Relaxed structures from a DFT study of one Rh atom on free-standing graphene with a single C vacancy whose 3 rim atoms are replaced by N

They can include metastable forms and reference structures, such as a clean host or a free molecule. Learned potentials proposed many of the starting structures, and made any amorphous part.

A slab (C68N3Rh), relaxed in r2SCAN+rVV10:
72
Lattice="14.7285 0 0 -7.3642 12.7552 0 0 0 14" pbc="T T F"
C 7.363 0.002 6.145
C -2.458 5.67 6.146
C -0.001 5.678 6.14
C 2.455 5.67 6.149
C -1.23 6.38 6.122
C 1.228 6.38 6.124
C 11.043 6.377 6.149
C -3.683 7.793 6.143
C -1.229 7.795 6.101
C 1.226 7.795 6.103
C 3.681 7.793 6.147
C -2.455 8.501 6.118
C -0.001 8.504 6.094
C 2.452 8.501 6.122
C -2.449 9.917 6.133
C -0.001 9.921 6.098
C 2.446 9.917 6.136
C -1.226 10.63 6.116
C 1.223 10.63 6.117
C -1.226 12.048 6.14
C 1.224 12.048 6.141
C 4.913 0.001 6.187
C 9.812 0.001 6.188
C 4.898 1.416 6.216
C 7.363 1.418 6.172
C 9.828 1.416 6.216
C 6.129 2.126 6.192
C 8.596 2.126 6.191
C 3.675 3.535 6.221
C 6.135 3.543 6.198
C 8.591 3.543 6.197
C 11.051 3.535 6.219
C -1.228 3.561 6.241
C 1.226 3.561 6.242
C 4.905 4.247 6.196
C 9.821 4.247 6.193
C -0.001 4.267 6.207
C 2.457 4.256 6.195
C 7.363 4.252 6.195
C 12.269 4.256 6.193
C 4.909 5.669 6.178
C 7.363 5.67 6.199
C 9.817 5.669 6.176
C 3.682 6.377 6.152
C 6.138 6.383 6.196
C 8.587 6.383 6.194
C 6.139 7.804 6.221
C 8.587 7.804 6.219
C 4.906 8.499 6.194
C 9.819 8.499 6.19
C -4.895 9.912 6.235
C 4.893 9.912 6.239
C -3.671 10.622 6.198
C 3.668 10.622 6.202
C -3.668 12.037 6.234
C 3.666 12.038 6.236
C 3.653 2.11 6.269
C 11.072 2.11 6.267
C 7.363 8.535 6.269
C 2.42 1.398 6.369
C 12.306 1.398 6.367
C -1.195 2.155 6.381
C 1.192 2.155 6.382
C 7.363 9.96 6.368
C -6.096 10.645 6.378
C 6.093 10.645 6.38
C -4.903 12.711 6.377
C 4.9 12.712 6.378
N -0.001 1.538 6.537
N -6.034 11.986 6.535
N 6.031 11.987 6.535
Rh 14.724 0 7.906

A slab (C68N3Rh, net moment 2 μB), relaxed in r2SCAN+rVV10:
72
Lattice="14.7285 0 0 -7.3642 12.7552 0 0 0 14" pbc="T T F"
N 0.929 1.753 5.838
Rh -0.044 0.681 7.015
C 1.381 2.141 7.048
C 2.561 1.38 7.495
C 1.234 3.544 7.5
N -6.022 12.044 7.461
C 13.384 2.053 7.609
C -0.006 4.194 7.628
C -4.839 12.731 7.603
C 3.729 2.112 7.72
C -1.263 3.462 7.688
C 3.699 3.54 7.725
C 2.449 4.241 7.672
C 7.348 10.015 7.734
C -6.113 10.695 7.669
C -0.013 5.618 7.796
C 2.444 5.655 7.811
C 1.209 6.343 7.846
C 7.349 8.576 7.825
C -4.913 9.937 7.811
C 6.076 10.71 7.797
C -3.644 12.029 7.843
N 5.985 12.071 7.766
C 4.931 1.412 7.933
C 12.179 1.397 7.882
C 12.255 4.209 7.871
C 4.901 4.256 7.864
C -2.473 5.638 7.893
C 4.903 5.685 7.88
C 7.35 5.69 7.945
C -1.241 6.339 7.879
C 3.671 6.378 7.876
C 6.125 6.407 7.904
C 8.569 6.404 7.929
C 11.032 6.366 7.927
C -3.698 7.788 7.917
C -1.242 7.758 7.949
C 3.668 7.796 7.931
C 6.126 7.834 7.876
C 8.567 7.832 7.864
C 4.892 8.521 7.911
C 9.802 8.518 7.871
C 4.877 9.944 7.924
C -3.67 10.619 7.879
C 4.805 12.718 7.929
C 6.135 2.134 8.036
C 10.984 2.118 8.035
C 11.013 3.533 7.985
C 6.129 3.551 7.978
C 7.347 4.269 8.011
C 9.792 4.261 8.021
C 9.793 5.678 7.959
C 1.207 7.765 7.951
C -2.465 8.479 7.951
C -0.016 8.474 7.994
C 2.429 8.483 7.985
C -2.459 9.9 7.972
C 3.636 10.614 8.035
C -2.44 12.748 7.966
C 7.345 1.415 8.132
C 9.767 1.411 8.139
C 8.558 2.132 8.139
C 8.567 3.554 8.073
C -0.018 9.894 8.07
C 2.42 9.896 8.063
C -1.239 10.612 8.053
C 1.198 10.609 8.114
C -1.233 12.029 8.077
C 3.608 12.024 8.077
C -0.022 12.749 8.145
C 1.191 12.032 8.162
C 2.398 12.75 8.152
